Relaxed structures from a DFT study of N2O adsorbed on Ru(0001) precovered with 1.3 hfac per nm²

They can include metastable forms and reference structures, such as a clean host or a free molecule. Learned potentials proposed many of the starting structures, and made any amorphous part.

A slab (C10F12H2N2O5Ru100), relaxed in rev-vdW-DF2 with the first 50 atoms held:
131
Lattice="13.5531 0 0 -6.7765 11.7373 0 0 0 25" pbc="T T F"
Ru 0 1.565 6
Ru 2.711 1.565 6
Ru 5.421 1.565 6
Ru 8.132 1.565 6
Ru 10.842 1.565 6
Ru -1.355 3.912 6
Ru 1.355 3.912 6
Ru 4.066 3.912 6
Ru 6.777 3.912 6
Ru 9.487 3.912 6
Ru -2.711 6.26 6
Ru 0 6.26 6
Ru 2.711 6.26 6
Ru 5.421 6.26 6
Ru 8.132 6.26 6
Ru -4.066 8.607 6
Ru -1.355 8.607 6
Ru 1.355 8.607 6
Ru 4.066 8.607 6
Ru 6.776 8.607 6
Ru -5.421 10.955 6
Ru -2.711 10.955 6
Ru 0 10.955 6
Ru 2.711 10.955 6
Ru 5.421 10.955 6
Ru 1.355 0.782 8.138
Ru 4.066 0.782 8.138
Ru 6.777 0.782 8.138
Ru 9.487 0.782 8.138
Ru 12.198 0.782 8.138
Ru 0 3.13 8.138
Ru 2.711 3.13 8.138
Ru 5.421 3.13 8.138
Ru 8.132 3.13 8.138
Ru 10.843 3.13 8.138
Ru -1.355 5.477 8.138
Ru 1.355 5.477 8.138
Ru 4.066 5.477 8.138
Ru 6.777 5.477 8.138
Ru 9.487 5.477 8.138
Ru -2.711 7.825 8.138
Ru 0 7.825 8.138
Ru 2.711 7.825 8.138
Ru 5.421 7.825 8.138
Ru 8.132 7.825 8.138
Ru -4.066 10.172 8.138
Ru -1.355 10.172 8.138
Ru 1.355 10.172 8.138
Ru 4.066 10.172 8.138
Ru 6.777 10.172 8.138
Ru 8.127 1.56 10.235
Ru 0.005 6.242 10.248
Ru -1.379 8.605 10.235
Ru 5.392 10.961 10.247
Ru -0.012 1.564 10.285
Ru 2.708 1.572 10.286
Ru 5.41 1.575 10.297
Ru 10.827 1.564 10.306
Ru -1.341 3.925 10.284
Ru 1.353 3.896 10.274
Ru 4.061 3.907 10.282
Ru 6.767 3.916 10.278
Ru 9.502 3.915 10.269
Ru -2.702 6.266 10.281
Ru 2.716 6.263 10.276
Ru 5.416 6.271 10.281
Ru 8.134 6.258 10.272
Ru -4.074 8.621 10.28
Ru 1.367 8.61 10.257
Ru 4.05 8.624 10.269
Ru 6.781 8.61 10.256
Ru -0.004 10.94 10.269
Ru -5.43 10.963 10.281
Ru -2.718 10.957 10.281
Ru 2.704 10.981 10.302
Ru 1.345 0.814 12.348
Ru 4.047 0.757 12.344
Ru 12.169 0.786 12.343
Ru 0.015 3.112 12.336
Ru 2.718 3.112 12.338
Ru 10.896 3.132 12.335
Ru 8.14 3.166 12.323
Ru 4.094 5.449 12.335
Ru 9.511 5.441 12.325
Ru 1.422 5.48 12.34
Ru 6.8 5.543 12.337
Ru -2.683 7.806 12.347
Ru 0.009 7.852 12.288
Ru 1.351 10.14 12.328
Ru -1.341 10.178 12.327
Ru 4.017 10.211 12.329
Ru 6.749 10.207 12.35
Ru 6.675 0.701 12.358
Ru 9.498 0.795 12.443
Ru 5.461 3.113 12.428
Ru 2.671 7.779 12.379
Ru 8.16 7.8 12.415
Ru 5.401 7.861 12.364
Ru -4.102 10.162 12.37
Ru -1.33 5.471 12.495
N 7.948 1.557 13.629
O 1.721 6.72 14.063
O 7.181 6.699 14.111
O -4.988 9.184 14.096
N 7.589 2.695 14.328
O 6.229 2.854 14.335
C 0.422 7.255 14.281
O -2.607 7.467 14.32
C 6.061 7.458 14.374
C 7.327 9.748 14.351
C -0.552 6.141 14.502
C -1.972 6.301 14.511
C 6.144 8.901 14.468
F 9.478 5.236 14.834
F 4.554 5.612 14.809
F 1.524 0.106 15.025
H -0.154 5.268 15.032
H 5.294 9.377 14.962
F 1.444 9.269 15.096
C 5.104 6.771 15.345
C -2.806 5.354 15.367
C 0.507 8.308 15.387
C -6.146 10.87 15.384
F -2.296 4.106 15.463
F -0.661 8.943 15.596
F 6.21 11.476 15.569
F 4.075 7.559 15.7
F 5.746 6.382 16.46
F -2.961 5.836 16.611
F 0.888 7.75 16.563
F -5.736 10.398 16.58

A slab (C10F12H2N2O5Ru100), relaxed in rev-vdW-DF2 with the first 50 atoms held:
131
Lattice="13.5531 0 0 -6.7765 11.7373 0 0 0 25" pbc="T T F"
Ru 0 1.565 6
Ru 2.711 1.565 6
Ru 5.421 1.565 6
Ru 8.132 1.565 6
Ru 10.842 1.565 6
Ru -1.355 3.912 6
Ru 1.355 3.912 6
Ru 4.066 3.912 6
Ru 6.777 3.912 6
Ru 9.487 3.912 6
Ru -2.711 6.26 6
Ru 0 6.26 6
Ru 2.711 6.26 6
Ru 5.421 6.26 6
Ru 8.132 6.26 6
Ru -4.066 8.607 6
Ru -1.355 8.607 6
Ru 1.355 8.607 6
Ru 4.066 8.607 6
Ru 6.776 8.607 6
Ru -5.421 10.955 6
Ru -2.711 10.955 6
Ru 0 10.955 6
Ru 2.711 10.955 6
Ru 5.421 10.955 6
Ru 1.355 0.782 8.138
Ru 4.066 0.782 8.138
Ru 6.777 0.782 8.138
Ru 9.487 0.782 8.138
Ru 12.198 0.782 8.138
Ru 0 3.13 8.138
Ru 2.711 3.13 8.138
Ru 5.421 3.13 8.138
Ru 8.132 3.13 8.138
Ru 10.843 3.13 8.138
Ru -1.355 5.477 8.138
Ru 1.355 5.477 8.138
Ru 4.066 5.477 8.138
Ru 6.777 5.477 8.138
Ru 9.487 5.477 8.138
Ru -2.711 7.825 8.138
Ru 0 7.825 8.138
Ru 2.711 7.825 8.138
Ru 5.421 7.825 8.138
Ru 8.132 7.825 8.138
Ru -4.066 10.172 8.138
Ru -1.355 10.172 8.138
Ru 1.355 10.172 8.138
Ru 4.066 10.172 8.138
Ru 6.777 10.172 8.138
Ru 8.129 1.548 10.232
Ru 0.004 6.268 10.241
Ru -5.424 10.956 10.246
Ru -0.01 1.568 10.274
Ru 2.72 1.575 10.273
Ru 5.421 1.564 10.287
Ru 10.823 1.556 10.308
Ru -1.339 3.912 10.26
Ru 1.354 3.908 10.27
Ru 4.067 3.901 10.286
Ru 6.769 3.905 10.277
Ru 9.503 3.903 10.273
Ru -2.705 6.264 10.284
Ru 2.721 6.255 10.277
Ru 5.418 6.265 10.299
Ru 8.129 6.261 10.292
Ru -4.073 8.605 10.271
Ru -1.361 8.597 10.268
Ru 1.365 8.592 10.271
Ru 4.064 8.602 10.286
Ru 6.781 8.603 10.269
Ru -2.709 10.95 10.267
Ru 0.009 10.939 10.271
Ru 5.413 10.944 10.276
Ru 2.706 10.969 10.298
Ru 12.183 0.729 12.33
Ru 1.356 0.758 12.303
Ru 4.064 0.765 12.333
Ru 8.15 3.155 12.318
Ru 6.777 5.446 12.32
Ru 9.491 5.437 12.32
Ru 4.085 5.471 12.338
Ru 2.729 7.82 12.336
Ru -0.009 7.857 12.319
Ru 1.362 10.1 12.33
Ru -1.327 10.173 12.327
Ru 4.023 10.194 12.34
Ru 6.685 0.697 12.361
Ru 9.497 0.764 12.446
Ru 2.693 3.1 12.358
Ru 5.462 3.095 12.423
Ru 10.923 3.134 12.351
Ru -1.351 5.52 12.374
Ru 1.369 5.528 12.379
Ru -2.738 7.816 12.359
Ru 5.438 7.81 12.37
Ru -4.056 10.228 12.384
Ru 6.76 10.218 12.396
Ru 0.014 3.049 12.471
Ru 8.136 7.742 12.462
N 7.956 1.549 13.631
O -1.388 3.324 14.094
O 1.437 3.329 14.095
O -4.019 8.015 14.082
O 6.715 8.002 14.087
N 7.61 2.683 14.336
O 6.252 2.868 14.341
C -1.288 4.693 14.339
C 1.333 4.695 14.338
C -4.12 9.38 14.336
C 6.812 9.366 14.348
C -5.436 10.002 14.445
C 0.023 5.319 14.453
F 3.653 4.927 14.948
F 9.94 5.03 14.9
H 0.021 6.28 14.97
H -5.438 10.957 14.975
F -1.838 9.509 15.084
F 4.525 9.496 15.085
C -2.322 5.15 15.368
C 2.366 5.173 15.357
C -3.124 9.832 15.404
C 5.81 9.815 15.412
F 2.274 6.503 15.588
F -3.168 11.17 15.598
F 5.855 11.153 15.612
F -2.15 6.438 15.725
F -2.259 4.395 16.483
F 2.216 4.536 16.536
F -3.389 9.236 16.588
F 6.069 9.213 16.594

A slab (C10F12H2N2O5Ru100), relaxed in rev-vdW-DF2 with the first 50 atoms held:
131
Lattice="13.5531 0 0 -6.7765 11.7373 0 0 0 25" pbc="T T F"
Ru 0 1.565 6
Ru 2.711 1.565 6
Ru 5.421 1.565 6
Ru 8.132 1.565 6
Ru 10.842 1.565 6
Ru -1.355 3.912 6
Ru 1.355 3.912 6
Ru 4.066 3.912 6
Ru 6.777 3.912 6
Ru 9.487 3.912 6
Ru -2.711 6.26 6
Ru 0 6.26 6
Ru 2.711 6.26 6
Ru 5.421 6.26 6
Ru 8.132 6.26 6
Ru -4.066 8.607 6
Ru -1.355 8.607 6
Ru 1.355 8.607 6
Ru 4.066 8.607 6
Ru 6.776 8.607 6
Ru -5.421 10.955 6
Ru -2.711 10.955 6
Ru 0 10.955 6
Ru 2.711 10.955 6
Ru 5.421 10.955 6
Ru 1.355 0.782 8.138
Ru 4.066 0.782 8.138
Ru 6.777 0.782 8.138
Ru 9.487 0.782 8.138
Ru 12.198 0.782 8.138
Ru 0 3.13 8.138
Ru 2.711 3.13 8.138
Ru 5.421 3.13 8.138
Ru 8.132 3.13 8.138
Ru 10.843 3.13 8.138
Ru -1.355 5.477 8.138
Ru 1.355 5.477 8.138
Ru 4.066 5.477 8.138
Ru 6.777 5.477 8.138
Ru 9.487 5.477 8.138
Ru -2.711 7.825 8.138
Ru 0 7.825 8.138
Ru 2.711 7.825 8.138
Ru 5.421 7.825 8.138
Ru 8.132 7.825 8.138
Ru -4.066 10.172 8.138
Ru -1.355 10.172 8.138
Ru 1.355 10.172 8.138
Ru 4.066 10.172 8.138
Ru 6.777 10.172 8.138
Ru 8.125 1.561 10.246
Ru -1.357 3.926 10.237
Ru 6.758 8.631 10.247
Ru -0.013 1.551 10.259
Ru 2.704 1.564 10.27
Ru 5.42 1.577 10.295
Ru 10.825 1.562 10.301
Ru 1.373 3.917 10.253
Ru 4.075 3.924 10.27
Ru 6.771 3.918 10.288
Ru 9.495 3.921 10.275
Ru 2.711 6.247 10.291
Ru -2.72 6.262 10.277
Ru 0.001 6.256 10.28
Ru 5.414 6.266 10.288
Ru 8.125 6.268 10.281
Ru -4.06 8.608 10.257
Ru -1.352 8.608 10.277
Ru 1.366 8.595 10.277
Ru 4.058 8.61 10.286
Ru 0.006 10.939 10.259
Ru -5.441 10.963 10.261
Ru -2.718 10.95 10.279
Ru 2.707 10.97 10.292
Ru 5.403 10.957 10.284
Ru 6.693 0.695 12.349
Ru 4.088 0.765 12.337
Ru 12.154 0.773 12.343
Ru -0.006 3.1 12.291
Ru 2.729 3.068 12.337
Ru 10.877 3.14 12.327
Ru 8.149 3.188 12.332
Ru -1.32 5.455 12.346
Ru 4.086 5.475 12.336
Ru 6.754 5.509 12.346
Ru 0.054 7.837 12.331
Ru 2.755 7.825 12.34
Ru 5.409 7.846 12.334
Ru 1.378 10.123 12.322
Ru 4.041 10.184 12.347
Ru 6.737 10.201 12.319
Ru 1.36 0.837 12.383
Ru 9.513 0.786 12.448
Ru 5.471 3.121 12.434
Ru 9.502 5.528 12.356
Ru -2.673 7.808 12.413
Ru 8.094 7.848 12.354
Ru -1.363 10.139 12.36
Ru -4.094 10.182 12.357
Ru 1.375 5.461 12.491
N 7.957 1.552 13.62
O 1.825 2.181 14.064
O -3.671 6.741 14.102
O -2.231 9.199 14.107
N 7.599 2.667 14.336
O 6.227 2.822 14.333
C 0.715 3.042 14.284
O -0.984 5.557 14.319
C 8.772 7.521 14.354
C -3.457 9.781 14.364
C 1.194 4.443 14.497
C 0.344 5.593 14.511
C -4.657 8.967 14.463
F 4.168 0.254 14.863
F 7.371 5.644 14.91
F 0.212 7.944 14.888
H 2.151 4.536 15.026
H 8.054 9.459 14.954
F -0.48 1.148 15.143
C 7.811 6.871 15.346
C -0.151 2.453 15.399
C 0.742 6.772 15.392
C -3.354 10.936 15.359
F 2.077 6.952 15.498
F -1.303 3.126 15.578
F 6.71 7.629 15.562
F -4.558 11.432 15.696
F 8.407 6.657 16.534
F -2.728 10.545 16.486
F 0.515 2.455 16.582
F 0.243 6.635 16.632

A slab (C10F12H2N2O5Ru100), relaxed in rev-vdW-DF2 with the first 50 atoms held:
131
Lattice="13.5531 0 0 -6.7765 11.7373 0 0 0 25" pbc="T T F"
Ru 0 1.565 6
Ru 2.711 1.565 6
Ru 5.421 1.565 6
Ru 8.132 1.565 6
Ru 10.842 1.565 6
Ru -1.355 3.912 6
Ru 1.355 3.912 6
Ru 4.066 3.912 6
Ru 6.777 3.912 6
Ru 9.487 3.912 6
Ru -2.711 6.26 6
Ru 0 6.26 6
Ru 2.711 6.26 6
Ru 5.421 6.26 6
Ru 8.132 6.26 6
Ru -4.066 8.607 6
Ru -1.355 8.607 6
Ru 1.355 8.607 6
Ru 4.066 8.607 6
Ru 6.776 8.607 6
Ru -5.421 10.955 6
Ru -2.711 10.955 6
Ru 0 10.955 6
Ru 2.711 10.955 6
Ru 5.421 10.955 6
Ru 1.355 0.782 8.138
Ru 4.066 0.782 8.138
Ru 6.777 0.782 8.138
Ru 9.487 0.782 8.138
Ru 12.198 0.782 8.138
Ru 0 3.13 8.138
Ru 2.711 3.13 8.138
Ru 5.421 3.13 8.138
Ru 8.132 3.13 8.138
Ru 10.843 3.13 8.138
Ru -1.355 5.477 8.138
Ru 1.355 5.477 8.138
Ru 4.066 5.477 8.138
Ru 6.777 5.477 8.138
Ru 9.487 5.477 8.138
Ru -2.711 7.825 8.138
Ru 0 7.825 8.138
Ru 2.711 7.825 8.138
Ru 5.421 7.825 8.138
Ru 8.132 7.825 8.138
Ru -4.066 10.172 8.138
Ru -1.355 10.172 8.138
Ru 1.355 10.172 8.138
Ru 4.066 10.172 8.138
Ru 6.777 10.172 8.138
Ru -2.717 10.951 10.248
Ru 0.01 1.569 10.284
Ru 2.712 1.569 10.271
Ru 5.418 1.562 10.266
Ru 8.125 1.571 10.284
Ru 10.852 1.564 10.272
Ru -1.355 3.913 10.271
Ru 1.349 3.905 10.286
Ru 4.07 3.915 10.297
Ru 6.77 3.905 10.281
Ru 9.503 3.917 10.264
Ru -2.704 6.273 10.252
Ru 0.002 6.251 10.278
Ru 2.718 6.26 10.286
Ru 5.419 6.263 10.283
Ru 8.131 6.257 10.266
Ru -4.073 8.603 10.265
Ru -1.343 8.608 10.268
Ru 1.365 8.61 10.284
Ru 4.072 8.606 10.263
Ru 6.771 8.601 10.272
Ru 2.708 10.938 10.276
Ru 5.424 10.947 10.266
Ru -5.423 10.957 10.268
Ru -0.005 10.96 10.271
Ru 9.537 0.749 12.298
Ru 12.22 0.725 12.315
Ru 1.356 0.763 12.332
Ru 2.67 3.128 12.335
Ru 8.213 3.156 12.333
Ru 4.074 5.432 12.343
Ru 1.375 5.486 12.332
Ru 6.775 5.483 12.328
Ru 0.011 7.801 12.327
Ru 8.131 7.828 12.33
Ru -2.72 7.864 12.321
Ru -4.101 10.15 12.316
Ru 1.326 10.208 12.349
Ru 6.801 10.174 12.327
Ru 4.005 0.766 12.393
Ru 6.842 0.807 12.437
Ru -0.008 3.097 12.367
Ru 5.465 3.109 12.357
Ru 10.848 3.051 12.445
Ru -1.337 5.537 12.411
Ru 9.484 5.54 12.375
Ru 2.682 7.782 12.382
Ru 5.463 7.785 12.395
Ru -1.388 10.134 12.39
Ru 4.08 10.194 12.396
N 4.082 7.761 13.895
O 5.918 1.929 14.074
O -1.303 3.278 14.06
O 9.435 3.323 14.086
O 0.551 11.25 14.081
C 4.782 1.172 14.334
C 9.552 4.69 14.33
C -0.679 10.651 14.34
C -1.381 4.636 14.354
O 4.049 9.886 14.441
C -1.888 11.461 14.438
C -2.677 5.292 14.456
N 3.994 8.64 14.83
F 3.474 3.076 15.02
F 0.93 4.838 15.021
F 7.245 4.908 14.981
H -2.66 6.243 14.991
H -2.709 10.98 14.974
F 0.455 8.718 15.165
C 3.89 1.826 15.39
C -0.367 5.005 15.437
C 8.535 5.162 15.369
C -0.545 9.592 15.43
F 2.779 1.094 15.635
F 8.627 6.492 15.601
F -1.694 8.883 15.588
F -0.493 6.283 15.837
F -0.523 4.211 16.517
F 8.711 4.524 16.544
F 4.556 1.972 16.555
F -0.261 10.166 16.622

A slab (C10F12H2N2O5Ru100), relaxed in rev-vdW-DF2 with the first 50 atoms held:
131
Lattice="13.5531 0 0 -6.7765 11.7373 0 0 0 25" pbc="T T F"
Ru 0 1.565 6
Ru 2.711 1.565 6
Ru 5.421 1.565 6
Ru 8.132 1.565 6
Ru 10.842 1.565 6
Ru -1.355 3.912 6
Ru 1.355 3.912 6
Ru 4.066 3.912 6
Ru 6.777 3.912 6
Ru 9.487 3.912 6
Ru -2.711 6.26 6
Ru 0 6.26 6
Ru 2.711 6.26 6
Ru 5.421 6.26 6
Ru 8.132 6.26 6
Ru -4.066 8.607 6
Ru -1.355 8.607 6
Ru 1.355 8.607 6
Ru 4.066 8.607 6
Ru 6.776 8.607 6
Ru -5.421 10.955 6
Ru -2.711 10.955 6
Ru 0 10.955 6
Ru 2.711 10.955 6
Ru 5.421 10.955 6
Ru 1.355 0.782 8.138
Ru 4.066 0.782 8.138
Ru 6.777 0.782 8.138
Ru 9.487 0.782 8.138
Ru 12.198 0.782 8.138
Ru 0 3.13 8.138
Ru 2.711 3.13 8.138
Ru 5.421 3.13 8.138
Ru 8.132 3.13 8.138
Ru 10.843 3.13 8.138
Ru -1.355 5.477 8.138
Ru 1.355 5.477 8.138
Ru 4.066 5.477 8.138
Ru 6.777 5.477 8.138
Ru 9.487 5.477 8.138
Ru -2.711 7.825 8.138
Ru 0 7.825 8.138
Ru 2.711 7.825 8.138
Ru 5.421 7.825 8.138
Ru 8.132 7.825 8.138
Ru -4.066 10.172 8.138
Ru -1.355 10.172 8.138
Ru 1.355 10.172 8.138
Ru 4.066 10.172 8.138
Ru 6.777 10.172 8.138
Ru 5.413 1.562 10.248
Ru 10.841 1.545 10.285
Ru 0.001 1.556 10.276
Ru 2.705 1.567 10.267
Ru 8.132 1.572 10.27
Ru -1.345 3.913 10.279
Ru 1.368 3.915 10.282
Ru 4.067 3.917 10.272
Ru 6.774 3.908 10.266
Ru 9.479 3.918 10.283
Ru -2.695 6.266 10.265
Ru 0.002 6.259 10.273
Ru 2.707 6.258 10.29
Ru 5.424 6.262 10.279
Ru 8.124 6.258 10.28
Ru -4.07 8.606 10.272
Ru -1.348 8.62 10.255
Ru 1.36 8.598 10.285
Ru 4.075 8.611 10.287
Ru 6.768 8.611 10.283
Ru -5.423 10.95 10.274
Ru 5.426 10.948 10.271
Ru -2.716 10.952 10.262
Ru 0.012 10.957 10.265
Ru 2.718 10.958 10.284
Ru 1.355 0.774 12.334
Ru 4.032 0.763 12.318
Ru 12.213 0.768 12.34
Ru 0.014 3.062 12.325
Ru 2.712 3.112 12.335
Ru 10.898 3.087 12.307
Ru 4.038 5.486 12.334
Ru 9.568 5.506 12.332
Ru 2.752 7.848 12.34
Ru 5.43 7.815 12.337
Ru 8.109 7.843 12.333
Ru 1.363 10.148 12.332
Ru -4.063 10.177 12.332
Ru -1.361 10.212 12.32
Ru 4.071 10.177 12.339
Ru 6.782 10.169 12.341
Ru 6.743 0.745 12.385
Ru 9.487 0.805 12.37
Ru 5.362 3.117 12.395
Ru 8.197 3.165 12.44
Ru -1.349 5.398 12.445
Ru 1.35 5.444 12.367
Ru 6.816 5.459 12.352
Ru -2.719 7.89 12.38
Ru 0.021 7.888 12.417
O 8.667 1.856 14.077
O 7.273 4.287 14.08
O 0.053 5.62 14.059
O -2.761 5.665 14.085
C 7.434 1.262 14.334
C 6.135 3.532 14.337
C -2.644 7.032 14.33
C 6.229 2.083 14.432
C -0.025 6.978 14.355
C -1.32 7.634 14.455
H 5.4 1.605 14.958
F 4.832 5.441 15.017
F 8.616 7.198 15.033
H -1.302 8.584 14.994
F 2.273 7.13 15.065
F 1.8 11.089 15.2
C 7.56 0.214 15.434
C 5.242 4.189 15.388
C 0.978 7.339 15.45
C -3.651 7.494 15.382
F 4.127 3.463 15.633
F -3.591 8.835 15.584
F -0.359 11.223 15.575
O 3.426 0.356 15.837
F 0.876 8.628 15.828
F 0.776 6.569 16.543
F 7.805 0.799 16.631
F 5.905 4.335 16.556
F -3.426 6.893 16.569
N -3.069 11.526 16.849
N -2.8 10.982 17.806

A slab (C10F12H2N2O5Ru100), relaxed in rev-vdW-DF2 with the first 50 atoms held:
131
Lattice="13.5531 0 0 -6.7765 11.7373 0 0 0 25" pbc="T T F"
Ru 0 1.565 6
Ru 2.711 1.565 6
Ru 5.421 1.565 6
Ru 8.132 1.565 6
Ru 10.842 1.565 6
Ru -1.355 3.912 6
Ru 1.355 3.912 6
Ru 4.066 3.912 6
Ru 6.777 3.912 6
Ru 9.487 3.912 6
Ru -2.711 6.26 6
Ru 0 6.26 6
Ru 2.711 6.26 6
Ru 5.421 6.26 6
Ru 8.132 6.26 6
Ru -4.066 8.607 6
Ru -1.355 8.607 6
Ru 1.355 8.607 6
Ru 4.066 8.607 6
Ru 6.776 8.607 6
Ru -5.421 10.955 6
Ru -2.711 10.955 6
Ru 0 10.955 6
Ru 2.711 10.955 6
Ru 5.421 10.955 6
Ru 1.355 0.782 8.138
Ru 4.066 0.782 8.138
Ru 6.777 0.782 8.138
Ru 9.487 0.782 8.138
Ru 12.198 0.782 8.138
Ru 0 3.13 8.138
Ru 2.711 3.13 8.138
Ru 5.421 3.13 8.138
Ru 8.132 3.13 8.138
Ru 10.843 3.13 8.138
Ru -1.355 5.477 8.138
Ru 1.355 5.477 8.138
Ru 4.066 5.477 8.138
Ru 6.777 5.477 8.138
Ru 9.487 5.477 8.138
Ru -2.711 7.825 8.138
Ru 0 7.825 8.138
Ru 2.711 7.825 8.138
Ru 5.421 7.825 8.138
Ru 8.132 7.825 8.138
Ru -4.066 10.172 8.138
Ru -1.355 10.172 8.138
Ru 1.355 10.172 8.138
Ru 4.066 10.172 8.138
Ru 6.777 10.172 8.138
Ru 5.413 1.562 10.247
Ru 10.84 1.545 10.285
Ru 0 1.557 10.275
Ru 2.705 1.567 10.266
Ru 8.132 1.573 10.27
Ru -1.346 3.912 10.279
Ru 1.367 3.915 10.282
Ru 4.065 3.917 10.272
Ru 6.775 3.909 10.265
Ru 9.479 3.918 10.282
Ru -2.696 6.266 10.264
Ru 0.001 6.259 10.273
Ru 2.707 6.258 10.291
Ru 5.424 6.262 10.279
Ru 8.124 6.258 10.281
Ru -4.071 8.606 10.272
Ru -1.347 8.62 10.257
Ru 1.361 8.599 10.287
Ru 4.074 8.61 10.287
Ru 6.769 8.611 10.284
Ru -5.423 10.949 10.274
Ru 5.426 10.948 10.272
Ru -2.716 10.952 10.263
Ru 0.012 10.956 10.266
Ru 2.717 10.958 10.286
Ru 1.356 0.775 12.334
Ru 4.03 0.763 12.316
Ru 12.212 0.768 12.341
Ru 0.012 3.062 12.325
Ru 2.71 3.11 12.335
Ru 10.897 3.087 12.307
Ru 4.04 5.487 12.335
Ru 9.567 5.507 12.332
Ru 2.752 7.848 12.34
Ru 5.43 7.817 12.337
Ru 8.111 7.843 12.335
Ru 1.363 10.149 12.334
Ru -4.063 10.179 12.332
Ru -1.364 10.213 12.319
Ru 4.071 10.175 12.339
Ru 6.782 10.17 12.342
Ru 6.742 0.746 12.385
Ru 9.486 0.805 12.37
Ru 5.361 3.116 12.394
Ru 8.196 3.166 12.442
Ru -1.349 5.397 12.444
Ru 1.347 5.443 12.365
Ru 6.815 5.459 12.351
Ru -2.718 7.891 12.38
Ru 0.022 7.886 12.42
O 8.662 1.855 14.081
O 7.269 4.288 14.082
O 0.05 5.609 14.061
O -2.76 5.67 14.085
C 7.428 1.262 14.336
C 6.13 3.534 14.335
C -2.64 7.036 14.331
C 6.223 2.085 14.43
C -0.021 6.965 14.357
C -1.31 7.634 14.454
H 5.397 1.608 14.962
F 4.808 5.436 14.998
F 8.618 7.242 15.02
H -1.286 8.581 14.997
F 2.272 7.052 15.082
F 1.781 11.081 15.197
C 7.55 0.215 15.438
C 5.231 4.191 15.382
C -3.643 7.498 15.388
C 0.984 7.322 15.452
F 4.122 3.457 15.63
F -3.552 8.83 15.627
F -0.375 11.236 15.587
F 0.928 8.624 15.788
F 5.89 4.355 16.548
F 7.81 0.798 16.632
F 0.743 6.592 16.564
F -3.444 6.858 16.559
O -1.266 9.002 17.991
N -1.938 9.961 18.201
N -2.581 10.876 18.397

A slab (C10F12H2N2O5Ru100), relaxed in rev-vdW-DF2 with the first 50 atoms held:
131
Lattice="13.5531 0 0 -6.7765 11.7373 0 0 0 25" pbc="T T F"
Ru 0 1.565 6
Ru 2.711 1.565 6
Ru 5.421 1.565 6
Ru 8.132 1.565 6
Ru 10.842 1.565 6
Ru -1.355 3.912 6
Ru 1.355 3.912 6
Ru 4.066 3.912 6
Ru 6.777 3.912 6
Ru 9.487 3.912 6
Ru -2.711 6.26 6
Ru 0 6.26 6
Ru 2.711 6.26 6
Ru 5.421 6.26 6
Ru 8.132 6.26 6
Ru -4.066 8.607 6
Ru -1.355 8.607 6
Ru 1.355 8.607 6
Ru 4.066 8.607 6
Ru 6.776 8.607 6
Ru -5.421 10.955 6
Ru -2.711 10.955 6
Ru 0 10.955 6
Ru 2.711 10.955 6
Ru 5.421 10.955 6
Ru 1.355 0.782 8.138
Ru 4.066 0.782 8.138
Ru 6.777 0.782 8.138
Ru 9.487 0.782 8.138
Ru 12.198 0.782 8.138
Ru 0 3.13 8.138
Ru 2.711 3.13 8.138
Ru 5.421 3.13 8.138
Ru 8.132 3.13 8.138
Ru 10.843 3.13 8.138
Ru -1.355 5.477 8.138
Ru 1.355 5.477 8.138
Ru 4.066 5.477 8.138
Ru 6.777 5.477 8.138
Ru 9.487 5.477 8.138
Ru -2.711 7.825 8.138
Ru 0 7.825 8.138
Ru 2.711 7.825 8.138
Ru 5.421 7.825 8.138
Ru 8.132 7.825 8.138
Ru -4.066 10.172 8.138
Ru -1.355 10.172 8.138
Ru 1.355 10.172 8.138
Ru 4.066 10.172 8.138
Ru 6.777 10.172 8.138
Ru 5.413 1.562 10.247
Ru 10.84 1.545 10.285
Ru 0 1.556 10.275
Ru 2.705 1.567 10.267
Ru 8.132 1.572 10.27
Ru -1.345 3.912 10.279
Ru 1.368 3.915 10.282
Ru 4.066 3.917 10.272
Ru 6.775 3.91 10.265
Ru 9.479 3.918 10.281
Ru -2.696 6.266 10.265
Ru 0.001 6.259 10.272
Ru 2.706 6.259 10.292
Ru 5.423 6.263 10.279
Ru 8.124 6.258 10.28
Ru -4.07 8.606 10.272
Ru -1.348 8.62 10.257
Ru 1.361 8.599 10.287
Ru 4.074 8.611 10.287
Ru 6.768 8.611 10.284
Ru -5.423 10.949 10.274
Ru 5.426 10.948 10.271
Ru -2.716 10.952 10.263
Ru 0.012 10.957 10.266
Ru 2.717 10.958 10.286
Ru 1.357 0.775 12.334
Ru 4.031 0.763 12.316
Ru 12.213 0.768 12.34
Ru 0.013 3.061 12.325
Ru 2.71 3.11 12.335
Ru 10.898 3.087 12.306
Ru 4.04 5.487 12.336
Ru 9.566 5.505 12.33
Ru 2.751 7.849 12.341
Ru 5.43 7.818 12.337
Ru 8.11 7.843 12.335
Ru 1.363 10.15 12.334
Ru -4.063 10.179 12.332
Ru -1.363 10.213 12.319
Ru 4.071 10.176 12.339
Ru 6.782 10.17 12.342
Ru 6.743 0.746 12.388
Ru 9.487 0.805 12.369
Ru 5.363 3.116 12.393
Ru 8.195 3.167 12.439
Ru -1.35 5.397 12.442
Ru 1.348 5.444 12.366
Ru 6.815 5.459 12.351
Ru -2.72 7.889 12.384
Ru 0.021 7.888 12.418
O 8.671 1.861 14.078
O 7.27 4.289 14.082
O 0.048 5.615 14.059
O -2.764 5.657 14.085
C 7.439 1.265 14.337
C 6.132 3.533 14.335
C -2.651 7.023 14.332
C 6.231 2.083 14.432
C -0.031 6.972 14.355
C -1.327 7.631 14.451
H 5.407 1.603 14.964
F 4.797 5.429 14.99
F 8.608 7.205 15.028
H -1.31 8.58 14.99
F 2.261 7.105 15.084
F 1.792 11.077 15.186
C 7.571 0.221 15.44
C 5.229 4.187 15.38
C -3.655 7.477 15.39
C 0.965 7.329 15.457
F 4.125 3.446 15.629
F -3.576 8.806 15.629
F -0.354 11.254 15.614
F 0.872 8.622 15.826
F 5.886 4.361 16.543
F 7.863 0.812 16.625
F 0.744 6.568 16.552
F -3.445 6.835 16.562
N 10.619 3.763 18.109
N 9.514 3.968 18.269
O 8.358 4.185 18.439
